Relaxed point defects in Na2InGaTe4 (I-42m)

Each is one defect in a periodic cell, named by the atoms that it adds and removes. Nearby atoms may have rearranged, and its site needn't be the most stable one. Unless it was free, the lattice is the bulk crystal's, which may come from another functional.

Te in place of one Na atom (Ga6In6Na11Te25, charge +1), relaxed in r2SCAN+rVV10:
48
Lattice="8.2174 -8.2174 0 4.1087 -4.1087 10.5326 -4.1087 -12.3261 3.5109" pbc="T T T"
Te 6.641 -9.66 1.735
Te 1.539 -6.742 1.745
In 4.308 -12.316 3.331
Na 0.059 -4.025 3.301
Ga 0.093 -8.266 3.362
Na 4.065 -8.259 3.396
Ga 8.067 -8.213 3.413
Na -0.017 -12.305 3.763
Te 1.431 -17.833 4.902
Te 4.113 -16.413 4.919
Te 9.637 -9.672 4.941
Te 1.543 -9.746 4.997
Te 6.828 -15.022 5.073
Te -1.503 -14.89 5.124
Te 6.61 -6.797 5.091
Te 5.52 -19.095 5.249
Te 2.674 -13.74 5.182
Te 2.564 -5.577 5.226
Te 5.684 -10.857 5.291
In 0.03 -16.389 6.948
Ga 4.185 -12.31 6.908
Na 8.253 -12.291 6.89
Na 4.066 -8.262 6.874
In 8.229 -8.229 6.917
Ga 4.02 -4.099 6.889
In 0.034 -8.379 6.953
Na 0.035 -12.34 7.808
Na 4.089 -16.528 7.868
Te 5.644 -13.832 8.473
Te 10.747 -10.881 8.544
Te 5.511 -5.608 8.465
Te 2.723 -10.867 8.567
Te 9.708 -14.947 8.707
Te 6.709 -9.665 8.823
Te 6.732 -17.945 8.883
Te 1.499 -14.95 8.857
Na 8.131 -12.406 10.344
Na 4.134 -8.147 10.325
Ga 8.266 -16.39 10.4
In 4.168 -12.401 10.42
In 4.034 -4.157 10.357
Na 4.113 -16.381 10.975
Te 9.857 -17.847 11.928
Na 8.218 -20.507 12.07
Te 6.823 -14.95 12.099
Te 5.494 -18.936 12.289
Te 2.703 -13.883 12.33
Ga 4.007 -20.396 13.894

Te in place of one Na atom (Ga6In6Na11Te25, charge +3), relaxed in r2SCAN+rVV10:
48
Lattice="8.2174 -8.2174 0 4.1087 -4.1087 10.5326 -4.1087 -12.3261 3.5109" pbc="T T T"
Te 6.567 -9.698 1.935
Te 1.473 -6.633 1.98
Te 4.118 -17.209 3.449
Na 0.253 -12.514 3.509
In 4.134 -12.398 3.522
Na 8.103 -12.2 3.462
Ga 7.992 -8.136 3.491
Na 3.972 -8.29 3.591
Ga 0.005 -8.167 3.571
Te 1.498 -17.885 5.132
Te 6.537 -15.08 5.142
Te -1.434 -14.944 5.055
Te 1.457 -9.658 5.155
Te 5.508 -19.09 5.262
Te 2.6 -13.783 5.437
Te 5.6 -10.831 5.37
Te 2.572 -5.397 5.459
In 8.175 -16.397 7.037
Na 7.957 -12.45 6.99
Na 0.202 -12.226 7.045
Ga 4.075 -12.247 7.026
Na 4.165 -8.219 7.015
In 0.013 -16.262 7.066
Na 4.042 -16.276 7.063
Te 5.67 -21.881 8.328
Te 5.503 -13.76 8.664
Te 2.663 -10.71 8.692
Te 2.621 -19.018 8.781
Te 6.849 -9.774 8.823
Te 6.691 -17.847 8.92
Te 9.613 -14.778 8.858
Te 10.929 -10.983 8.876
Te 1.504 -14.798 8.957
In 4.273 -20.634 10.449
Na 0.141 -12.029 10.438
Ga 8.236 -8.237 10.447
Ga 0.151 -16.392 10.525
Na 4.225 -16.371 10.455
Ga 8.149 -16.309 10.522
Na 4.147 -8.325 10.497
Na 8.015 -12.408 10.581
In 4.132 -12.179 10.554
In 4.21 -4.601 10.569
Te 1.626 -17.996 12.014
Te 9.734 -17.782 12.04
Te 6.635 -14.961 12.278
Te 5.866 -19.278 12.404
Te 2.637 -13.83 12.452

Te in place of one Na atom (Ga6In6Na11Te25, charge -1), relaxed in r2SCAN+rVV10:
48
Lattice="8.2174 -8.2174 0 4.1087 -4.1087 10.5326 -4.1087 -12.3261 3.5109" pbc="T T T"
Te 5.138 -5.604 1.163
Te 2.559 -2.591 1.727
Te 6.726 -9.596 1.793
Te 1.465 -6.695 1.778
Na 4.203 -8.279 3.43
Na -0.039 -4.144 3.377
In 4.187 -12.456 3.493
Ga 0.033 -8.175 3.459
Na 0.293 -12.333 3.702
Te 3.87 -17.668 4.665
Te 1.618 -9.611 5.017
Te 9.613 -9.826 5.076
Te 6.815 -14.956 5.169
Te 2.707 -5.675 5.241
Te 5.591 -10.818 5.304
Te 2.641 -13.82 5.403
Te -1.978 -11.218 5.529
Na 8.18 -12.458 6.795
Ga 4.291 -20.579 6.889
In 0.076 -16.458 6.93
In 8.172 -8.19 6.854
Na 4.079 -8.102 6.926
Ga 3.994 -4.086 6.917
Ga 4.069 -12.223 6.965
In 0.064 -8.302 6.98
Na 4.351 -16.22 7.271
Na 0.032 -12.403 7.735
Te 2.782 -18.986 8.392
Te 10.492 -10.961 8.388
Te 5.648 -13.683 8.545
Te 2.612 -10.827 8.671
Te 6.433 -9.46 8.681
Te 9.716 -14.94 8.841
Te 6.746 -17.862 8.921
Te 1.524 -15.006 8.851
Ga 7.852 -7.969 10.3
Na 8.125 -12.501 10.358
Ga 8.245 -16.399 10.503
In 4.086 -12.349 10.493
Na 4.029 -7.941 10.452
Na 4.056 -16.437 10.691
Te 9.791 -17.883 12.047
Na 8.132 -20.604 12.214
Te 1.36 -17.698 12.178
Te 6.805 -14.97 12.216
Te 5.41 -18.931 12.302
Te 2.729 -13.89 12.393
In 8.047 -24.354 13.983

Te in place of one Na atom (Ga6In6Na11Te25, charge +2, atomic moments summing to 0.6 μB), relaxed in r2SCAN+rVV10:
48
Lattice="8.2174 -8.2174 0 4.1087 -4.1087 10.5326 -4.1087 -12.3261 3.5109" pbc="T T T"
Te 5.394 -5.635 1.822
Te 6.606 -9.666 1.944
Te 1.486 -6.689 1.951
Te 3.961 -17.074 3.394
Na 0.212 -12.414 3.484
In 4.163 -12.409 3.514
Na 8.127 -12.192 3.457
Ga -0.026 -8.233 3.502
Ga 8.055 -8.076 3.48
Na 3.963 -8.265 3.553
In 3.963 -3.963 3.603
Te 6.578 -15.089 5.117
Te -1.475 -14.91 5.061
Te 1.472 -9.646 5.143
Te 5.5 -19.003 5.212
Te 2.561 -13.75 5.413
Te 5.603 -10.824 5.364
Te 2.494 -5.367 5.568
Na 3.916 -16.314 6.918
In 8.171 -16.406 7.033
Na 7.96 -12.436 6.978
Ga 4.078 -12.259 6.999
Na 4.116 -8.193 7.014
Na 0.156 -12.143 7.09
Te 5.663 -21.873 8.359
Te 5.55 -13.824 8.544
Te 2.718 -10.745 8.711
Te 2.664 -19.005 8.818
Te 6.834 -9.772 8.833
Te 6.746 -17.901 8.947
Te 1.462 -14.8 8.907
Te 9.641 -14.818 8.868
Te 10.898 -10.93 8.911
Na 4.226 -16.309 10.372
In 4.291 -20.641 10.484
Ga 8.214 -16.351 10.524
In 4.229 -12.288 10.509
Na 0.285 -12.101 10.546
Na 4.213 -8.359 10.512
Ga 8.201 -8.296 10.55
Ga 0.131 -16.332 10.555
Na 8.065 -12.404 10.59
In 4.225 -4.529 10.578
Te 1.609 -17.963 12.014
Te 9.797 -17.796 12.058
Te 6.695 -15.004 12.245
Te 2.759 -13.898 12.311
Te 5.871 -19.323 12.508

Te in place of one Ga atom (Ga5In6Na12Te25, charge +3), loosely relaxed in r2SCAN+rVV10:
48
Lattice="8.2174 -8.2174 0 4.1087 -4.1087 10.5326 -4.1087 -12.3261 3.5109" pbc="T T T"
Ga 4.164 -4.167 0.04
Te 6.71 -9.765 1.568
Te 2.655 -2.686 1.634
Te 1.537 -6.727 1.976
Na 0.253 -12.58 3.524
Na 4.012 -16.223 3.556
Na 8.164 -12.393 3.564
In 4.149 -12.336 3.566
Na 3.992 -8.243 3.625
Ga 0.021 -8.068 3.662
Te -2.31 -10.827 4.505
Te 9.579 -9.672 4.958
Te 1.609 -17.984 5.18
Te 1.463 -9.714 5.154
Te 6.75 -14.908 5.346
Te 2.623 -13.814 5.412
Te 5.586 -10.806 5.443
Te 2.551 -5.536 5.366
Te 6.489 -6.693 5.649
Te 3.943 -20.308 6.894
In 0.05 -16.478 7.005
Na 4.021 -16.334 7.037
Na 0.093 -12.409 7.029
Na 8.17 -12.4 7.072
Ga 4.096 -12.331 7.051
In 8.226 -8.361 7.12
In 0.019 -8.29 7.111
Na 3.924 -8.349 7.101
Te 10.763 -10.776 8.456
Te 5.641 -13.882 8.576
Te 1.463 -14.837 8.816
Te 2.656 -10.948 8.826
Te 6.679 -17.984 8.914
Te 9.756 -14.993 9.041
Te 6.757 -9.799 9.022
In 3.972 -4.127 10.199
Ga -0.036 -16.324 10.368
Na 4.199 -16.277 10.515
In 4.415 -12.331 10.523
Na 8.215 -20.421 10.567
Ga 8.138 -16.474 10.583
Na 8.222 -12.342 10.559
Na 4.213 -8.395 10.589
Te 1.615 -17.874 11.806
Te 9.713 -17.894 12.167
Te 6.707 -14.979 12.254
Te 5.627 -19.139 12.42
Te 2.457 -13.561 12.645

Te in place of one Ga atom (Ga5In6Na12Te25, charge +1), relaxed in r2SCAN+rVV10:
48
Lattice="8.2174 -8.2174 0 4.1087 -4.1087 10.5326 -4.1087 -12.3261 3.5109" pbc="T T T"
Ga 4.089 -4.093 0.056
Te 6.604 -9.763 1.623
Te 2.605 -2.612 1.704
Te 1.48 -6.734 1.898
Na 4.058 -16.368 3.481
Na 0.08 -12.355 3.505
In 4.166 -12.366 3.519
Ga 0 -8.193 3.542
Na 4.038 -8.209 3.52
Na -0.004 -4.181 3.514
Te 5.647 -18.935 5.042
Te 1.51 -17.935 5.122
Te 1.504 -9.71 5.107
Te 6.746 -14.971 5.223
Te 2.586 -5.596 5.343
Te 2.63 -13.796 5.392
Te 5.625 -10.818 5.377
Te 6.632 -6.638 5.505
Ga 4.073 -4.085 6.933
Te 4.087 -20.497 7.006
In 0.034 -16.456 7.012
Na 4.108 -16.357 7.013
Na 8.188 -12.382 7.041
Na 0.07 -12.311 7.029
Ga 4.109 -12.3 7.017
In 0.052 -8.257 7.043
Na 4.024 -8.276 7.041
Te 5.599 -5.618 8.464
Te 5.602 -13.809 8.595
Te 10.816 -10.835 8.565
Te 2.646 -10.873 8.715
Te 5.696 -22.113 8.838
Te 6.706 -17.946 8.881
Te 1.494 -14.917 8.87
Te 9.706 -14.945 8.95
Te 6.716 -9.712 8.979
In 4.102 -4.149 10.365
Ga 8.177 -16.455 10.528
Na 0.062 -12.301 10.54
Na 8.14 -12.276 10.511
Na 4.134 -8.311 10.532
Na 4.166 -16.347 10.557
In 4.151 -12.382 10.555
In 4.156 -20.583 10.658
Te 9.703 -17.94 12.099
Te 6.76 -14.971 12.213
Te 5.6 -19.036 12.489
Te 2.617 -13.827 12.485

Te in place of one Ga atom (Ga5In6Na12Te25, charge +2, atomic moments summing to 0.6 μB), relaxed in r2SCAN+rVV10:
48
Lattice="8.2174 -8.2174 0 4.1087 -4.1087 10.5326 -4.1087 -12.3261 3.5109" pbc="T T T"
Te 6.675 -9.795 1.573
Te 2.65 -2.652 1.64
Te 1.508 -6.733 1.925
Na 4.073 -16.308 3.519
Na 0.152 -12.457 3.52
Na 8.187 -12.413 3.543
In 4.157 -12.348 3.54
Ga 0.041 -16.474 3.552
Na 4.006 -8.22 3.577
Ga 0.009 -8.144 3.588
Te -2.461 -10.763 4.845
Te 9.661 -9.689 5.042
Te 1.492 -9.702 5.136
Te 1.571 -17.961 5.179
Te 6.75 -14.946 5.279
Te 2.548 -5.549 5.339
Te 2.622 -13.799 5.4
Te 5.613 -10.813 5.405
Te 6.564 -6.652 5.588
Te 4.001 -20.363 6.912
In 0.043 -16.452 7.007
Na 4.06 -16.307 7.026
Na 0.105 -12.333 7.026
Ga 4.103 -12.31 7.035
Na 8.17 -12.423 7.08
In 0.037 -8.271 7.079
Na 3.95 -8.309 7.063
In 8.254 -8.304 7.132
Te 10.785 -10.809 8.515
Te 5.6 -13.841 8.602
Te 2.66 -10.889 8.759
Te 6.695 -17.965 8.895
Te 1.453 -14.857 8.863
Te 9.726 -14.957 9.011
Te 6.763 -9.777 8.989
In 4.067 -4.134 10.273
Ga -0.053 -16.377 10.408
Na 8.277 -20.46 10.573
Ga 8.156 -16.466 10.558
Na 4.152 -16.294 10.553
In 4.223 -12.375 10.568
Na 8.178 -12.317 10.552
Na 4.204 -8.384 10.557
Te 1.518 -17.943 11.892
Te 9.713 -17.912 12.133
Te 6.734 -14.975 12.233
Te 5.634 -19.095 12.456
Te 2.575 -13.766 12.57

Te in place of one In atom (Ga6In5Na12Te25, charge +3), loosely relaxed in r2SCAN+rVV10:
48
Lattice="8.2174 -8.2174 0 4.1087 -4.1087 10.5326 -4.1087 -12.3261 3.5109" pbc="T T T"
Te 0.131 -0.308 0.113
Te 2.538 -2.6 1.572
Te 1.465 -6.706 1.824
Te 6.413 -9.663 2.751
Na 4.169 -16.432 3.439
In 4.131 -12.475 3.41
Na 0.155 -12.296 3.397
Ga -0.008 -8.233 3.43
Na 3.849 -7.882 3.546
Na 0.116 -4.248 3.539
In 4.061 -4.062 3.47
Te 1.483 -17.884 5.147
Te 6.71 -15.028 5.083
Te 1.505 -9.677 5.059
Te 5.808 -10.989 5.196
Te 2.501 -13.778 5.274
Te 2.58 -5.501 5.408
Te 5.487 -19.104 5.52
Te 6.525 -6.765 5.571
Na 3.986 -16.273 6.972
Na -0.024 -12.299 6.971
Ga 3.766 -12.337 7.021
Na 3.98 -8.359 7.016
In 0.041 -8.19 6.974
Na 8.344 -12.393 7.074
In 8.279 -8.365 7.141
Ga 4.238 -20.56 7.322
Te 5.587 -13.656 8.363
Te 2.533 -10.795 8.708
Te 5.754 -22.057 8.778
Te 6.596 -17.826 8.788
Te 1.488 -14.87 8.799
Te 9.708 -14.888 8.904
Te 6.77 -9.816 8.963
Ga 0.072 -16.363 10.445
Ga 8.182 -16.396 10.459
Na 4.257 -16.242 10.479
In 4.158 -12.343 10.462
Na 0.026 -12.241 10.459
Na 4.146 -8.378 10.529
Ga 8.197 -8.222 10.531
Na 8.167 -12.277 10.598
Te 1.736 -17.974 11.712
Te 9.698 -17.943 11.978
Te 6.793 -14.917 12.164
Te 2.665 -13.863 12.327
Te 6.974 -23.293 12.405
Te 5.654 -19.129 12.416

Te in place of one In atom (Ga6In5Na12Te25, charge +1), relaxed in r2SCAN+rVV10:
48
Lattice="8.2174 -8.2174 0 4.1087 -4.1087 10.5326 -4.1087 -12.3261 3.5109" pbc="T T T"
Ga 4.08 -4.097 0.007
Te 5.617 -5.635 1.522
Te 2.618 -2.632 1.669
Te 1.462 -6.74 1.871
Te 6.757 -9.781 2.199
Na 4.098 -16.349 3.492
In 4.134 -12.363 3.468
Na 0.066 -12.326 3.519
Ga -0.036 -8.207 3.501
Na 4.066 -8.182 3.523
In 4.159 -4.163 3.455
Na 0.102 -4.185 3.555
Te 1.473 -9.702 5.075
Te 6.731 -14.966 5.185
Te 5.605 -10.812 5.316
Te 2.617 -5.614 5.328
Te 2.617 -13.802 5.356
Te 5.616 -19.106 5.556
Na 4.084 -16.379 7.028
Ga 4.082 -12.3 6.983
Na 8.167 -12.344 6.995
Na 4.072 -8.282 7.006
In 0.067 -8.215 7.017
Na 0.076 -12.412 7.053
Ga 4.127 -20.544 7.219
Te 5.586 -13.791 8.566
Te 2.628 -10.856 8.678
Te 5.644 -22.045 8.776
Te 2.623 -19.016 8.832
Te 6.713 -17.927 8.83
Te 1.512 -14.945 8.828
Te 9.718 -14.902 8.924
Te 6.693 -9.698 8.931
Ga -0.027 -16.399 10.412
Na 4.178 -16.378 10.508
Ga 8.185 -16.409 10.491
In 4.112 -12.378 10.528
Te 12.276 -12.376 10.547
Na 0.037 -12.276 10.488
Na 8.097 -12.311 10.506
In 4.142 -20.559 10.622
Na 4.111 -8.301 10.553
Te 6.711 -23.12 12.007
Te 1.492 -17.908 11.976
Te 9.692 -17.914 12.049
Te 6.742 -14.945 12.17
Te 2.58 -13.825 12.434
Te 5.594 -19.026 12.463

Te in place of one In atom (Ga6In5Na12Te25, charge +2, atomic moments summing to 0.6 μB), loosely relaxed in r2SCAN+rVV10:
48
Lattice="8.2174 -8.2174 0 4.1087 -4.1087 10.5326 -4.1087 -12.3261 3.5109" pbc="T T T"
Te 0.102 -0.249 0.125
Te 5.567 -5.58 1.643
Te 2.569 -2.608 1.585
Te 1.47 -6.721 1.848
Te 6.598 -9.725 2.361
In 4.115 -12.425 3.43
Na 0.133 -12.322 3.429
Na 4.155 -16.404 3.478
Ga -0.019 -8.209 3.468
Na 3.981 -8.019 3.543
Na 0.071 -4.193 3.539
In 4.067 -4.071 3.495
Te 6.725 -14.98 5.134
Te 1.487 -9.687 5.063
Te 5.662 -10.855 5.209
Te 2.562 -13.784 5.34
Te 2.572 -5.546 5.396
Te 5.546 -19.055 5.565
Na 3.988 -16.29 7.001
Na 8.2 -12.394 7.027
Na 0.027 -12.326 6.994
Ga 4.003 -12.28 6.956
Na 4.069 -8.324 6.996
In 0.063 -8.192 6.99
Ga 4.132 -20.536 7.279
Te 5.578 -13.75 8.487
Te 5.685 -22.052 8.747
Te 2.615 -10.818 8.667
Te 6.652 -17.889 8.779
Te 2.587 -19.016 8.925
Te 1.458 -14.876 8.862
Te 9.705 -14.888 8.919
Te 6.765 -9.783 8.919
Na 0.023 -12.242 10.449
Ga 0.017 -16.401 10.464
Ga 8.173 -16.406 10.463
Na 4.198 -16.315 10.466
In 4.135 -12.362 10.491
Na 4.135 -8.39 10.528
Ga 8.196 -8.231 10.536
In 4.184 -20.613 10.631
Na 8.127 -12.328 10.57
Te 1.618 -17.978 11.845
Te 9.684 -17.933 12
Te 6.736 -14.958 12.154
Te 6.884 -23.276 12.371
Te 2.62 -13.835 12.389
Te 5.662 -19.112 12.458

Na in place of one Te atom (Ga6In6Na13Te23, charge +1), relaxed in r2SCAN+rVV10:
48
Lattice="8.2174 -8.2174 0 4.1087 -4.1087 10.5326 -4.1087 -12.3261 3.5109" pbc="T T T"
Te 6.557 -9.858 1.765
Te 1.472 -6.75 1.974
Ga 8.086 -8.327 3.244
Na 3.922 -16.21 3.357
Na 0.137 -12.546 3.379
In 4.187 -12.326 3.48
Na 8.205 -12.279 3.476
Ga -0.086 -8.259 3.494
Na 4.098 -8.346 3.513
In 4.136 -4.185 3.536
In 4.259 -20.367 3.83
Te 1.517 -17.862 5.037
Te 6.764 -6.771 4.972
Te 1.255 -9.894 5.102
Te 6.559 -15.194 5.221
Te -1.431 -14.955 5.184
Te 2.643 -13.794 5.362
Te 5.611 -10.836 5.395
Te 2.589 -5.627 5.437
Na 6.202 -18.454 5.558
In 8.243 -8.248 6.868
Ga 4.116 -12.303 7.025
Na 8.24 -12.293 7.097
In 0.09 -8.213 7.077
Na 4.199 -8.17 7.088
Ga 4.047 -4.143 7.133
Na 3.822 -16.164 7.152
Na 0.337 -12.584 7.169
Te 5.654 -21.944 8.401
Te 5.594 -13.806 8.617
Te 2.666 -10.849 8.714
Te 5.529 -5.57 8.748
Te 6.742 -9.67 8.821
Te 6.693 -17.947 8.857
Te 9.69 -14.929 8.93
Te 1.445 -15.002 8.987
Na 8.186 -20.556 10.533
Ga 8.148 -16.433 10.515
Na 8.258 -12.298 10.545
Na 4.116 -8.148 10.533
Na 4.043 -16.509 10.555
In 4.15 -12.364 10.571
Te 9.676 -17.947 12.069
Te 6.672 -15.01 12.211
Te 6.738 -23.168 12.266
Te 5.562 -19.052 12.284
Te 2.539 -13.84 12.41
Ga 4.102 -20.499 13.968

Na in place of one Te atom (Ga6In6Na13Te23, charge +3), relaxed in r2SCAN+rVV10:
48
Lattice="8.2174 -8.2174 0 4.1087 -4.1087 10.5326 -4.1087 -12.3261 3.5109" pbc="T T T"
Te 6.595 -9.755 1.861
Te 1.482 -6.723 1.926
Na 4.004 -16.138 3.364
Na 0.259 -12.472 3.39
Ga 0.051 -16.348 3.501
In 4.253 -12.3 3.48
Ga -0.041 -8.217 3.493
Na 3.958 -8.136 3.513
Na 0.108 -4.176 3.493
Ga 7.536 -8.814 4.038
Te 1.586 -17.856 5.079
Te -1.45 -14.854 5.149
Te 1.349 -9.825 5.104
Te 6.588 -15.192 5.235
Te 6.681 -6.716 5.236
Te 2.557 -5.58 5.329
Na 6.247 -18.419 5.368
Te 2.702 -13.721 5.355
Te 5.779 -10.871 5.371
Ga 4.056 -4.08 6.942
In 0.02 -16.432 6.979
Na 3.818 -16.171 7.11
Na 0.339 -12.506 7.143
Ga 4.126 -12.295 7.074
Na 8.284 -12.305 7.08
In 0.113 -8.215 7.07
Na 4.223 -8.198 7.057
Te 5.662 -21.923 8.535
Te 5.594 -5.597 8.518
Te 5.61 -13.801 8.622
Te 2.711 -10.805 8.722
Te 6.761 -17.915 8.883
Te 1.469 -14.922 8.898
Te 6.786 -9.651 8.914
Te 9.681 -14.861 8.954
In 11.835 -12.815 10.132
Na 4.21 -16.337 10.535
Na 0.146 -12.201 10.538
Na 4.235 -8.344 10.544
In 4.221 -20.511 10.569
Ga 8.185 -16.395 10.561
In 4.154 -12.378 10.578
Na 8.065 -12.185 10.552
Te 6.726 -23.095 12.117
Te 9.769 -17.877 12.069
Te 6.756 -14.926 12.246
Te 5.656 -18.981 12.39
Te 2.554 -13.851 12.477

Na in place of one Te atom (Ga6In6Na13Te23, charge -1), relaxed in r2SCAN+rVV10:
48
Lattice="8.2174 -8.2174 0 4.1087 -4.1087 10.5326 -4.1087 -12.3261 3.5109" pbc="T T T"
Te 6.766 -9.642 1.793
Te 1.472 -6.744 1.932
Na 3.938 -16.293 3.34
Na 0.087 -12.524 3.369
In 4.205 -12.347 3.471
Na 8.215 -12.033 3.476
Na 4.285 -8.334 3.478
Ga -0.068 -8.246 3.453
In 4.095 -4.145 3.571
In -3.581 -12.128 3.759
Te 1.526 -17.871 5.146
Te 1.276 -9.852 5.087
Te 6.547 -15.201 5.162
Te -1.406 -14.926 5.168
Te 6.499 -6.767 5.306
Te 2.64 -13.802 5.354
Te 5.619 -10.846 5.379
Te 2.472 -5.548 5.417
Na 6.271 -18.393 5.476
Ga 4.172 -20.1 6.825
In 8.181 -8.289 6.907
Ga 4.125 -12.315 7.001
Na 8.382 -12.072 7.084
In 0.086 -8.152 7.073
Na 4.128 -8.221 7.053
Na 3.785 -16.325 7.158
Na 0.239 -12.592 7.181
Ga 4.014 -4.146 7.152
Te 5.626 -21.96 8.527
Te 5.607 -13.839 8.557
Te 5.529 -5.72 8.572
Te 2.658 -10.854 8.669
Te 6.659 -17.929 8.836
Te 6.77 -9.75 8.932
Te 1.438 -14.979 8.996
Te 9.706 -14.924 8.982
Na 7.954 -20.7 10.511
Na 3.946 -16.66 10.528
Ga 8.137 -16.446 10.511
In 4.179 -12.371 10.513
Na 8.487 -12.31 10.56
Na 4.11 -8.003 10.552
Te 9.683 -17.959 12.056
Te 6.698 -14.999 12.226
Te 6.77 -23.185 12.322
Te 5.565 -19.072 12.312
Te 2.599 -13.855 12.341
Ga 4.14 -20.53 14.02

Na in place of one Te atom (Ga6In6Na13Te23, charge +2, atomic moments summing to 0.6 μB), relaxed in r2SCAN+rVV10:
48
Lattice="8.2174 -8.2174 0 4.1087 -4.1087 10.5326 -4.1087 -12.3261 3.5109" pbc="T T T"
Te 6.643 -9.756 1.87
Te 1.473 -6.722 1.944
Na 3.998 -16.138 3.348
Na 0.25 -12.468 3.368
Ga 0.06 -16.332 3.52
In 4.258 -12.268 3.5
Ga -0.061 -8.237 3.488
Na 3.997 -8.165 3.516
Na 0.079 -4.137 3.507
Ga 7.505 -8.919 4.117
Te 1.588 -17.877 5.073
Te 1.334 -9.866 5.054
Te 6.542 -15.232 5.213
Te -1.452 -14.843 5.165
Te 2.689 -13.743 5.334
Te 2.568 -5.582 5.328
Te 5.728 -10.82 5.444
Na -1.975 -10.236 5.365
In 0.025 -16.445 6.971
Na 3.831 -16.18 7.104
Na 0.35 -12.52 7.148
Ga 4.11 -12.307 7.081
Na 8.291 -12.25 7.086
In 0.111 -8.244 7.053
Na 4.262 -8.155 7.074
Te 5.697 -21.942 8.618
Te 5.615 -13.824 8.638
Te 2.602 -19.026 8.725
Te 2.687 -10.804 8.754
Te 6.761 -17.933 8.909
Te 1.496 -14.936 8.868
Te 9.714 -14.849 8.899
Te 6.787 -9.63 8.94
In 11.735 -12.826 10.079
Ga -0.029 -16.395 10.443
Ga 8.215 -16.373 10.541
Na 4.216 -16.347 10.516
Na 0.138 -12.196 10.518
In 4.215 -20.482 10.572
In 4.162 -12.374 10.574
Na 8.072 -12.219 10.561
Na 4.213 -8.317 10.557
Te 6.737 -23.045 12.048
Te 1.5 -17.882 12.039
Te 9.773 -17.857 12.083
Te 6.76 -14.925 12.224
Te 5.656 -18.966 12.396
Te 2.545 -13.854 12.451

Na in place of one Ga atom (Ga5In6Na13Te24, charge -2), relaxed in r2SCAN+rVV10:
48
Lattice="8.2174 -8.2174 0 4.1087 -4.1087 10.5326 -4.1087 -12.3261 3.5109" pbc="T T T"
Ga 4.076 -4.103 0.014
In 8.209 -8.232 0.201
Te 5.589 -5.594 1.616
Te 6.547 -9.876 1.711
Te 1.506 -6.699 1.825
Te 2.648 -2.659 1.753
Ga -0.006 -8.177 3.428
Na 4.177 -16.511 3.517
In 4.125 -12.395 3.467
Na -0.101 -12.269 3.515
Na 8.243 -12.129 3.528
Na 4.305 -8.222 3.536
Na 8.201 -8.199 3.524
Te 1.529 -9.667 4.984
Te 6.796 -14.904 5.111
Te 5.749 -18.887 5.19
Te 5.586 -10.825 5.325
Te 2.611 -13.812 5.395
Te 6.601 -6.603 5.418
Te 2.623 -5.59 5.469
In 0.047 -8.253 6.935
Na 4.139 -16.616 7.034
Na -0.209 -12.314 7.032
Ga 4.108 -12.292 6.969
Na 8.321 -12.199 7.026
Na 4.214 -8.112 7.039
In 0.058 -16.48 7.104
Te 5.644 -13.787 8.51
Te 2.649 -10.832 8.63
Te 6.7 -17.932 8.818
Te 9.676 -14.989 8.846
Te 10.863 -10.875 8.828
Te 5.551 -5.555 8.774
Te 5.733 -22.15 8.857
Te 6.723 -9.684 8.898
Te 1.508 -14.935 8.964
Na 8.087 -20.638 10.537
In 4.128 -20.55 10.46
Ga 8.164 -16.459 10.464
Na 8.273 -12.397 10.544
In 4.177 -12.341 10.453
Na 4.013 -16.569 10.559
Ga -0.008 -16.411 10.637
Na 4.043 -8.155 10.561
Te 9.632 -17.993 12.044
Te 6.676 -15.044 12.153
Te 2.654 -13.78 12.309
Te 5.567 -19.062 12.441

Na in place of one Ga atom (Ga5In6Na13Te24, charge -1, atomic moments summing to 0.6 μB), relaxed in r2SCAN+rVV10:
48
Lattice="8.2174 -8.2174 0 4.1087 -4.1087 10.5326 -4.1087 -12.3261 3.5109" pbc="T T T"
Ga 4.07 -4.095 0.032
In 8.211 -8.223 0.184
Te 5.597 -5.608 1.6
Te 6.552 -9.849 1.69
Te 1.501 -6.713 1.833
Te 2.63 -2.637 1.75
Ga -0.005 -8.195 3.436
Na 4.165 -16.476 3.517
In 4.131 -12.386 3.477
Na -0.087 -12.25 3.514
Na 8.247 -12.177 3.528
Na 4.268 -8.235 3.527
Na 8.181 -8.188 3.533
Te 1.52 -9.692 4.998
Te 6.79 -14.925 5.123
Te 5.714 -18.877 5.192
Te 5.602 -10.827 5.332
Te 2.625 -13.816 5.391
Te 6.594 -6.601 5.442
Te 2.624 -5.587 5.428
In 0.045 -8.267 6.947
Na 4.148 -16.581 7.039
Na -0.146 -12.307 7.03
Ga 4.116 -12.3 6.975
Na 8.249 -12.272 7.03
Na 4.181 -8.158 7.042
In 0.061 -16.481 7.061
Te 5.636 -13.806 8.523
Te 2.649 -10.845 8.639
Te 10.852 -10.866 8.711
Te 5.542 -5.548 8.744
Te 6.707 -17.934 8.838
Te 9.685 -14.998 8.839
Te 5.739 -22.141 8.933
Te 1.497 -14.938 8.932
Te 6.723 -9.688 8.92
Na 8.165 -20.572 10.534
In 4.105 -20.528 10.521
Ga 8.181 -16.456 10.476
Na 8.224 -12.398 10.529
In 4.178 -12.346 10.462
Na 4.053 -16.523 10.565
Ga 0.004 -16.428 10.586
Na 4.033 -8.181 10.555
Te 9.662 -17.978 12.065
Te 6.702 -15.021 12.164
Te 2.651 -13.789 12.307
Te 5.57 -19.054 12.458
